Relaxed structures from a DFT study of the reaction AlMe3 → AlMe2* + Me* (dissociative adsorption) on Ru(0001), with a quarter layer of O in hcp hollows (2×2)

They can include metastable forms and reference structures, such as a clean host or a free molecule. Learned potentials proposed many of the starting structures, and made any amorphous part.

A slab (AlC3H9O4Ru64), relaxed in r2SCAN+rVV10 with the first 32 atoms held:
81
Lattice="10.788 0 0 -5.394 9.3427 0 0 0 25" pbc="T T F"
Ru 0 1.557 6
Ru 2.697 1.557 6
Ru 5.394 1.557 6
Ru 8.091 1.557 6
Ru -1.348 3.893 6
Ru 1.349 3.893 6
Ru 4.046 3.893 6
Ru 6.743 3.893 6
Ru -2.697 6.229 6
Ru 0 6.229 6
Ru 2.697 6.229 6
Ru 5.394 6.229 6
Ru -4.045 8.564 6
Ru -1.348 8.564 6
Ru 1.349 8.564 6
Ru 4.046 8.564 6
Ru 1.349 0.779 8.126
Ru 4.045 0.779 8.126
Ru 6.743 0.779 8.126
Ru 9.44 0.779 8.126
Ru 0 3.114 8.126
Ru 2.697 3.114 8.126
Ru 5.394 3.114 8.126
Ru 8.091 3.114 8.126
Ru -1.348 5.45 8.126
Ru 1.349 5.45 8.126
Ru 4.046 5.45 8.126
Ru 6.743 5.45 8.126
Ru -2.697 7.786 8.126
Ru 0 7.786 8.126
Ru 2.697 7.786 8.126
Ru 5.394 7.786 8.126
Ru -0.004 1.562 10.218
Ru 5.389 1.559 10.215
Ru -2.699 6.23 10.224
Ru 2.691 6.23 10.218
Ru 2.696 1.535 10.28
Ru 8.088 1.534 10.281
Ru -1.327 3.909 10.271
Ru 1.322 3.909 10.282
Ru 4.065 3.905 10.28
Ru 6.718 3.899 10.265
Ru -0.004 6.202 10.271
Ru 5.388 6.21 10.26
Ru -4.033 8.579 10.259
Ru -1.366 8.583 10.265
Ru 1.366 8.578 10.28
Ru 4.026 8.576 10.273
Ru 2.692 3.117 12.282
Ru 8.088 3.127 12.274
Ru 6.671 5.398 12.337
Ru -0.013 7.781 12.274
Ru 5.411 7.776 12.321
Ru -2.688 7.874 12.336
Ru 1.43 0.74 12.36
Ru 3.961 0.731 12.369
Ru 6.82 0.733 12.372
Ru 9.355 0.74 12.367
Ru -0.007 3.213 12.375
Ru 5.393 3.211 12.369
Ru -1.284 5.412 12.377
Ru 1.259 5.407 12.375
Ru 4.12 5.399 12.36
Ru 2.689 7.877 12.365
O 0.009 1.563 13.489
O 5.379 1.566 13.489
O 2.696 6.218 13.489
O -2.734 6.251 13.682
C 5.499 7.723 14.47
H 5.477 6.68 14.825
H -4.413 8.286 14.829
H 4.636 8.201 14.943
Al -3.149 6.493 15.401
H 6.26 4.333 15.566
H -1.996 8.782 15.57
C 6.916 4.897 16.236
C -2.14 7.926 16.236
H 7.728 4.222 16.527
H -1.143 7.572 16.52
H 6.35 5.124 17.144
H -2.62 8.291 17.148

A slab (AlC3H9O4Ru64), relaxed in r2SCAN+rVV10 with the first 32 atoms held:
81
Lattice="10.788 0 0 -5.394 9.3427 0 0 0 25" pbc="T T F"
Ru 0 1.557 6
Ru 2.697 1.557 6
Ru 5.394 1.557 6
Ru 8.091 1.557 6
Ru -1.348 3.893 6
Ru 1.349 3.893 6
Ru 4.046 3.893 6
Ru 6.743 3.893 6
Ru -2.697 6.229 6
Ru 0 6.229 6
Ru 2.697 6.229 6
Ru 5.394 6.229 6
Ru -4.045 8.564 6
Ru -1.348 8.564 6
Ru 1.349 8.564 6
Ru 4.046 8.564 6
Ru 1.349 0.779 8.126
Ru 4.045 0.779 8.126
Ru 6.743 0.779 8.126
Ru 9.44 0.779 8.126
Ru 0 3.114 8.126
Ru 2.697 3.114 8.126
Ru 5.394 3.114 8.126
Ru 8.091 3.114 8.126
Ru -1.348 5.45 8.126
Ru 1.349 5.45 8.126
Ru 4.046 5.45 8.126
Ru 6.743 5.45 8.126
Ru -2.697 7.786 8.126
Ru 0 7.786 8.126
Ru 2.697 7.786 8.126
Ru 5.394 7.786 8.126
Ru -0.005 1.562 10.218
Ru 5.39 1.56 10.215
Ru -2.699 6.23 10.225
Ru 2.69 6.23 10.219
Ru 2.697 1.534 10.279
Ru 8.088 1.534 10.281
Ru -1.326 3.91 10.272
Ru 1.322 3.908 10.282
Ru 4.065 3.905 10.281
Ru 6.717 3.899 10.266
Ru -0.004 6.201 10.272
Ru 5.387 6.21 10.259
Ru -4.032 8.579 10.259
Ru -1.366 8.582 10.266
Ru 1.367 8.579 10.281
Ru 4.026 8.575 10.272
Ru 2.693 3.117 12.281
Ru 8.089 3.127 12.274
Ru 6.67 5.398 12.337
Ru -0.012 7.781 12.274
Ru 5.41 7.778 12.319
Ru -2.688 7.871 12.336
Ru 1.432 0.739 12.358
Ru 3.96 0.73 12.369
Ru 6.82 0.734 12.372
Ru 9.355 0.74 12.365
Ru -0.007 3.213 12.374
Ru 5.393 3.211 12.37
Ru -1.284 5.413 12.379
Ru 1.259 5.406 12.375
Ru 4.12 5.399 12.361
Ru 2.688 7.878 12.366
O 0.01 1.562 13.486
O 5.379 1.565 13.49
O 2.694 6.219 13.489
O -2.74 6.247 13.686
C 5.488 7.744 14.468
H 5.424 6.708 14.833
H -4.403 8.277 14.824
H 4.647 8.269 14.931
Al -3.145 6.501 15.404
H 6.24 4.359 15.577
H -1.976 8.784 15.559
C -2.092 7.916 16.214
C 6.86 4.947 16.262
H -1.084 7.547 16.434
H 7.645 4.282 16.638
H 6.239 5.22 17.12
H -2.517 8.266 17.159

A slab (AlC3H9O4Ru64), relaxed in r2SCAN+rVV10 with the first 32 atoms held:
81
Lattice="10.788 0 0 -5.394 9.3427 0 0 0 25" pbc="T T F"
Ru 0 1.557 6
Ru 2.697 1.557 6
Ru 5.394 1.557 6
Ru 8.091 1.557 6
Ru -1.348 3.893 6
Ru 1.349 3.893 6
Ru 4.046 3.893 6
Ru 6.743 3.893 6
Ru -2.697 6.229 6
Ru 0 6.229 6
Ru 2.697 6.229 6
Ru 5.394 6.229 6
Ru -4.045 8.564 6
Ru -1.348 8.564 6
Ru 1.349 8.564 6
Ru 4.046 8.564 6
Ru 1.349 0.779 8.126
Ru 4.045 0.779 8.126
Ru 6.743 0.779 8.126
Ru 9.44 0.779 8.126
Ru 0 3.114 8.126
Ru 2.697 3.114 8.126
Ru 5.394 3.114 8.126
Ru 8.091 3.114 8.126
Ru -1.348 5.45 8.126
Ru 1.349 5.45 8.126
Ru 4.046 5.45 8.126
Ru 6.743 5.45 8.126
Ru -2.697 7.786 8.126
Ru 0 7.786 8.126
Ru 2.697 7.786 8.126
Ru 5.394 7.786 8.126
Ru -0.005 1.562 10.219
Ru 5.39 1.56 10.215
Ru -2.7 6.23 10.225
Ru 2.69 6.23 10.219
Ru 2.696 1.534 10.28
Ru 8.087 1.534 10.281
Ru -1.326 3.91 10.271
Ru 1.322 3.908 10.282
Ru 4.065 3.905 10.28
Ru 6.717 3.899 10.266
Ru -0.003 6.201 10.271
Ru 5.387 6.21 10.26
Ru -4.033 8.579 10.259
Ru -1.366 8.583 10.265
Ru 1.367 8.579 10.281
Ru 4.026 8.575 10.273
Ru 2.693 3.117 12.281
Ru 8.089 3.127 12.274
Ru 6.67 5.398 12.338
Ru -0.012 7.781 12.274
Ru 5.41 7.777 12.321
Ru -2.688 7.874 12.336
Ru 1.43 0.74 12.361
Ru 3.961 0.731 12.369
Ru 6.819 0.734 12.372
Ru 9.354 0.74 12.366
Ru -0.007 3.213 12.374
Ru 5.393 3.211 12.369
Ru -1.283 5.412 12.377
Ru 1.259 5.406 12.375
Ru 4.12 5.399 12.361
Ru 2.688 7.878 12.366
O 0.007 1.564 13.489
O 5.379 1.566 13.489
O 2.694 6.218 13.489
O -2.737 6.249 13.679
C 5.491 7.735 14.471
H 5.42 6.698 14.833
H -4.393 8.257 14.826
H 4.657 8.267 14.938
Al -3.127 6.495 15.401
H 6.215 4.383 15.588
H -2.048 8.822 15.592
C 6.906 4.92 16.245
C -2.074 7.915 16.204
H -1.035 7.585 16.319
H 7.702 4.215 16.511
H 6.37 5.159 17.168
H -2.433 8.193 17.199

A slab (AlC3H9O4Ru64), relaxed in r2SCAN+rVV10 with the first 32 atoms held:
81
Lattice="10.788 0 0 -5.394 9.3427 0 0 0 25" pbc="T T F"
Ru 0 1.557 6
Ru 2.697 1.557 6
Ru 5.394 1.557 6
Ru 8.091 1.557 6
Ru -1.348 3.893 6
Ru 1.348 3.893 6
Ru 4.045 3.893 6
Ru 6.743 3.893 6
Ru -2.697 6.228 6
Ru 0 6.228 6
Ru 2.697 6.228 6
Ru 5.394 6.228 6
Ru -4.045 8.564 6
Ru -1.348 8.564 6
Ru 1.348 8.564 6
Ru 4.045 8.564 6
Ru 1.348 0.779 8.126
Ru 4.045 0.779 8.126
Ru 6.743 0.779 8.126
Ru 9.44 0.779 8.126
Ru 0 3.114 8.126
Ru 2.697 3.114 8.126
Ru 5.394 3.114 8.126
Ru 8.091 3.114 8.126
Ru -1.348 5.45 8.126
Ru 1.348 5.45 8.126
Ru 4.045 5.45 8.126
Ru 6.743 5.45 8.126
Ru -2.697 7.786 8.126
Ru 0 7.786 8.126
Ru 2.697 7.786 8.126
Ru 5.394 7.786 8.126
Ru -0.006 1.561 10.219
Ru 5.391 1.559 10.216
Ru -2.699 6.231 10.222
Ru 2.691 6.232 10.219
Ru 2.695 1.532 10.277
Ru 8.09 1.529 10.284
Ru -1.327 3.911 10.274
Ru 1.32 3.91 10.28
Ru 4.066 3.907 10.277
Ru 6.716 3.902 10.268
Ru -0.005 6.201 10.275
Ru 5.387 6.205 10.273
Ru -4.029 8.582 10.27
Ru -1.37 8.582 10.27
Ru 1.371 8.58 10.284
Ru 4.023 8.579 10.288
Ru 2.692 3.118 12.276
Ru 8.087 3.123 12.276
Ru 6.664 5.386 12.338
Ru -0.01 7.784 12.277
Ru 5.4 7.78 12.317
Ru -2.687 7.887 12.34
Ru 1.433 0.745 12.357
Ru 3.963 0.734 12.369
Ru 6.82 0.733 12.374
Ru 9.354 0.741 12.373
Ru -0.006 3.215 12.373
Ru 5.392 3.207 12.368
Ru -1.274 5.408 12.377
Ru 1.26 5.406 12.374
Ru 4.116 5.392 12.361
Ru 2.689 7.877 12.372
O 0.007 1.566 13.487
O 5.384 1.562 13.491
O 2.694 6.218 13.49
O -2.729 6.249 13.585
H 5.486 6.947 14.138
H -4.576 8.614 14.609
C 5.891 7.623 14.948
Al -3.226 6.544 15.408
H 6.354 4.256 15.51
H -1.633 8.571 15.533
H 5.053 7.752 15.635
H 8.082 4.063 15.808
H -0.762 7.077 15.883
C 7.217 4.705 16.018
C -1.705 7.61 16.056
H 7.025 4.63 17.092
H -1.748 7.835 17.126

A slab (AlC3H9O4Ru64), relaxed in r2SCAN+rVV10 with the first 32 atoms held:
81
Lattice="10.788 0 0 -5.394 9.3427 0 0 0 25" pbc="T T F"
Ru 0 1.557 6
Ru 2.697 1.557 6
Ru 5.394 1.557 6
Ru 8.091 1.557 6
Ru -1.348 3.893 6
Ru 1.349 3.893 6
Ru 4.046 3.893 6
Ru 6.743 3.893 6
Ru -2.697 6.229 6
Ru 0 6.229 6
Ru 2.697 6.229 6
Ru 5.394 6.229 6
Ru -4.045 8.564 6
Ru -1.348 8.564 6
Ru 1.349 8.564 6
Ru 4.046 8.564 6
Ru 1.349 0.779 8.126
Ru 4.045 0.779 8.126
Ru 6.743 0.779 8.126
Ru 9.44 0.779 8.126
Ru 0 3.114 8.126
Ru 2.697 3.114 8.126
Ru 5.394 3.114 8.126
Ru 8.091 3.114 8.126
Ru -1.348 5.45 8.126
Ru 1.349 5.45 8.126
Ru 4.046 5.45 8.126
Ru 6.743 5.45 8.126
Ru -2.697 7.786 8.126
Ru 0 7.786 8.126
Ru 2.697 7.786 8.126
Ru 5.394 7.786 8.126
Ru 2.678 1.543 10.239
Ru -0.007 1.558 10.219
Ru 5.403 1.565 10.205
Ru -2.702 6.231 10.221
Ru 2.692 6.229 10.217
Ru 8.091 1.535 10.273
Ru -1.33 3.906 10.279
Ru 1.323 3.909 10.271
Ru 4.068 3.904 10.27
Ru 6.719 3.903 10.276
Ru -0.005 6.216 10.284
Ru 5.392 6.207 10.277
Ru -4.03 8.572 10.271
Ru -1.371 8.571 10.274
Ru 1.363 8.577 10.28
Ru 4.026 8.573 10.278
Ru 1.419 0.747 12.349
Ru 3.978 0.783 12.284
Ru 2.701 3.108 12.264
Ru 8.081 3.11 12.278
Ru 5.395 7.784 12.325
Ru 6.818 0.744 12.358
Ru 9.352 0.741 12.364
Ru -0.001 3.212 12.366
Ru 5.387 3.175 12.388
Ru -1.278 5.397 12.361
Ru 1.273 5.39 12.354
Ru 4.128 5.384 12.365
Ru 6.663 5.39 12.371
Ru -0.008 7.807 12.369
Ru -2.703 7.879 12.371
Ru 2.7 7.88 12.356
O -0.004 1.563 13.485
O -2.702 6.221 13.491
O 2.706 6.225 13.471
O 5.401 1.477 13.705
H 0.507 6.949 14.238
C 5.391 7.788 14.454
Al 4.534 0.129 14.629
H 6.267 7.249 14.825
H 4.488 7.298 14.825
H 5.42 8.817 14.819
C 0.164 7.786 14.879
H 1.071 8.087 15.414
H -0.525 7.279 15.567
H 2.998 1.684 15.947
C 3.477 0.722 16.147
H 2.685 0.002 16.37
H 4.085 0.831 17.051

A slab (AlC3H9O4Ru64), relaxed in r2SCAN+rVV10 with the first 32 atoms held:
81
Lattice="10.788 0 0 -5.394 9.3427 0 0 0 25" pbc="T T F"
Ru 0 1.557 6
Ru 2.697 1.557 6
Ru 5.394 1.557 6
Ru 8.091 1.557 6
Ru -1.348 3.893 6
Ru 1.349 3.893 6
Ru 4.046 3.893 6
Ru 6.743 3.893 6
Ru -2.697 6.229 6
Ru 0 6.229 6
Ru 2.697 6.229 6
Ru 5.394 6.229 6
Ru -4.045 8.564 6
Ru -1.348 8.564 6
Ru 1.349 8.564 6
Ru 4.046 8.564 6
Ru 1.349 0.779 8.126
Ru 4.045 0.779 8.126
Ru 6.743 0.779 8.126
Ru 9.44 0.779 8.126
Ru 0 3.114 8.126
Ru 2.697 3.114 8.126
Ru 5.394 3.114 8.126
Ru 8.091 3.114 8.126
Ru -1.348 5.45 8.126
Ru 1.349 5.45 8.126
Ru 4.046 5.45 8.126
Ru 6.743 5.45 8.126
Ru -2.697 7.786 8.126
Ru 0 7.786 8.126
Ru 2.697 7.786 8.126
Ru 5.394 7.786 8.126
Ru 2.678 1.543 10.239
Ru -0.007 1.558 10.219
Ru 5.403 1.565 10.205
Ru -2.702 6.231 10.221
Ru 2.692 6.229 10.217
Ru 8.091 1.535 10.273
Ru -1.33 3.906 10.279
Ru 1.323 3.909 10.271
Ru 4.068 3.903 10.27
Ru 6.719 3.903 10.276
Ru -0.005 6.216 10.284
Ru 5.392 6.207 10.277
Ru -4.03 8.572 10.271
Ru -1.371 8.572 10.274
Ru 1.363 8.576 10.28
Ru 4.026 8.573 10.278
Ru 1.419 0.746 12.349
Ru 3.978 0.784 12.284
Ru 2.701 3.108 12.264
Ru 8.081 3.111 12.277
Ru 5.394 7.784 12.325
Ru 6.819 0.744 12.358
Ru 9.352 0.741 12.364
Ru -0.001 3.212 12.365
Ru 5.388 3.176 12.388
Ru -1.277 5.396 12.361
Ru 1.273 5.39 12.354
Ru 4.128 5.384 12.365
Ru 6.663 5.39 12.372
Ru -0.009 7.807 12.368
Ru -2.702 7.878 12.37
Ru 2.7 7.88 12.356
O -0.003 1.563 13.485
O -2.701 6.221 13.491
O 2.707 6.225 13.471
O 5.402 1.478 13.704
H 0.5 6.952 14.232
C 5.392 7.787 14.455
Al 4.532 0.133 14.63
H 4.497 7.283 14.826
H 6.277 7.264 14.825
H 5.404 8.817 14.819
C 0.157 7.787 14.878
H 1.065 8.082 15.416
H -0.534 7.277 15.561
H 3.067 1.725 15.981
C 3.484 0.731 16.152
H 2.648 0.05 16.334
H 4.081 0.769 17.068

A slab (AlC3H9O4Ru64), relaxed in r2SCAN+rVV10 with the first 32 atoms held:
81
Lattice="10.788 0 0 -5.394 9.3427 0 0 0 25" pbc="T T F"
Ru 0 1.557 6
Ru 2.697 1.557 6
Ru 5.394 1.557 6
Ru 8.091 1.557 6
Ru -1.348 3.893 6
Ru 1.349 3.893 6
Ru 4.046 3.893 6
Ru 6.743 3.893 6
Ru -2.697 6.229 6
Ru 0 6.229 6
Ru 2.697 6.229 6
Ru 5.394 6.229 6
Ru -4.045 8.564 6
Ru -1.348 8.564 6
Ru 1.349 8.564 6
Ru 4.046 8.564 6
Ru 1.349 0.779 8.126
Ru 4.045 0.779 8.126
Ru 6.743 0.779 8.126
Ru 9.44 0.779 8.126
Ru 0 3.114 8.126
Ru 2.697 3.114 8.126
Ru 5.394 3.114 8.126
Ru 8.091 3.114 8.126
Ru -1.348 5.45 8.126
Ru 1.349 5.45 8.126
Ru 4.046 5.45 8.126
Ru 6.743 5.45 8.126
Ru -2.697 7.786 8.126
Ru 0 7.786 8.126
Ru 2.697 7.786 8.126
Ru 5.394 7.786 8.126
Ru -0.007 1.562 10.236
Ru 5.391 1.561 10.229
Ru -2.714 6.233 10.215
Ru 0.012 6.21 10.234
Ru 2.695 6.227 10.217
Ru 2.693 1.531 10.281
Ru 8.092 1.539 10.278
Ru -1.326 3.905 10.266
Ru 1.32 3.903 10.271
Ru 4.068 3.909 10.276
Ru 6.715 3.906 10.271
Ru 5.385 6.203 10.265
Ru -4.026 8.577 10.275
Ru -1.378 8.576 10.268
Ru 1.371 8.582 10.269
Ru 4.02 8.579 10.275
Ru 2.69 3.134 12.272
Ru -1.284 5.457 12.289
Ru 0.004 7.771 12.256
Ru 5.382 7.773 12.269
Ru 1.406 0.738 12.386
Ru 3.971 0.729 12.38
Ru 6.813 0.718 12.354
Ru 9.358 0.723 12.363
Ru 8.091 3.131 12.352
Ru 0.006 3.216 12.378
Ru 5.379 3.215 12.361
Ru 1.278 5.412 12.355
Ru 4.123 5.405 12.369
Ru 6.66 5.413 12.356
Ru -2.697 7.841 12.407
Ru 2.692 7.879 12.368
O -0.044 1.58 13.504
O 5.415 1.584 13.484
O 2.694 6.226 13.501
O -2.72 6.09 13.709
H 7.605 2.249 14.24
C -2.688 9.314 14.227
H 1.821 0.488 14.626
H 3.583 0.489 14.64
Al -1.817 4.754 14.62
H -2.69 8.308 14.669
C 7.953 3.073 14.891
H 7.053 3.371 15.439
H 8.65 2.559 15.565
H -0.426 6.417 15.97
C -0.815 5.412 16.152
H 0.044 4.769 16.361
H -1.427 5.446 17.059

A slab (AlC3H9O4Ru64), relaxed in r2SCAN+rVV10 with the first 32 atoms held:
81
Lattice="10.788 0 0 -5.394 9.3427 0 0 0 25" pbc="T T F"
Ru 0 1.557 6
Ru 2.697 1.557 6
Ru 5.394 1.557 6
Ru 8.091 1.557 6
Ru -1.348 3.893 6
Ru 1.348 3.893 6
Ru 4.045 3.893 6
Ru 6.743 3.893 6
Ru -2.697 6.228 6
Ru 0 6.228 6
Ru 2.697 6.228 6
Ru 5.394 6.228 6
Ru -4.045 8.564 6
Ru -1.348 8.564 6
Ru 1.348 8.564 6
Ru 4.045 8.564 6
Ru 1.348 0.779 8.126
Ru 4.045 0.779 8.126
Ru 6.743 0.779 8.126
Ru 9.44 0.779 8.126
Ru 0 3.114 8.126
Ru 2.697 3.114 8.126
Ru 5.394 3.114 8.126
Ru 8.091 3.114 8.126
Ru -1.348 5.45 8.126
Ru 1.348 5.45 8.126
Ru 4.045 5.45 8.126
Ru 6.743 5.45 8.126
Ru -2.697 7.786 8.126
Ru 0 7.786 8.126
Ru 2.697 7.786 8.126
Ru 5.394 7.786 8.126
Ru -0.004 1.56 10.22
Ru 5.402 1.569 10.205
Ru -2.704 6.23 10.218
Ru 2.691 6.233 10.216
Ru -1.371 8.56 10.239
Ru 2.69 1.539 10.274
Ru 8.084 1.535 10.276
Ru -1.331 3.907 10.279
Ru 1.333 3.899 10.285
Ru 4.06 3.904 10.28
Ru 6.722 3.91 10.272
Ru -0.001 6.201 10.271
Ru 5.39 6.212 10.278
Ru -4.034 8.578 10.271
Ru 1.366 8.584 10.269
Ru 4.023 8.579 10.278
Ru 4.015 0.725 12.283
Ru 8.08 3.113 12.277
Ru -0.007 7.798 12.264
Ru 5.389 7.793 12.325
Ru -2.69 7.87 12.35
Ru 1.424 0.733 12.37
Ru 6.789 0.748 12.389
Ru 9.346 0.746 12.371
Ru 2.707 3.104 12.369
Ru -0.013 3.21 12.362
Ru 5.399 3.204 12.358
Ru -1.267 5.407 12.365
Ru 1.257 5.42 12.354
Ru 4.126 5.412 12.355
Ru 6.665 5.399 12.365
Ru 2.678 7.896 12.364
O -0.011 1.563 13.489
O -2.696 6.23 13.486
O 2.695 6.246 13.471
O 5.325 1.614 13.705
H 2.244 3.998 14.244
C 5.393 7.786 14.454
Al 3.722 1.533 14.626
H 4.518 7.247 14.825
H 6.3 7.296 14.818
H 5.365 8.813 14.827
C 2.77 3.26 14.881
H 3.486 3.874 15.438
H 1.972 2.914 15.55
H -1.028 8.809 15.973
C 3.707 0.32 16.143
H -2.695 9.27 16.308
H 4.022 0.812 17.068
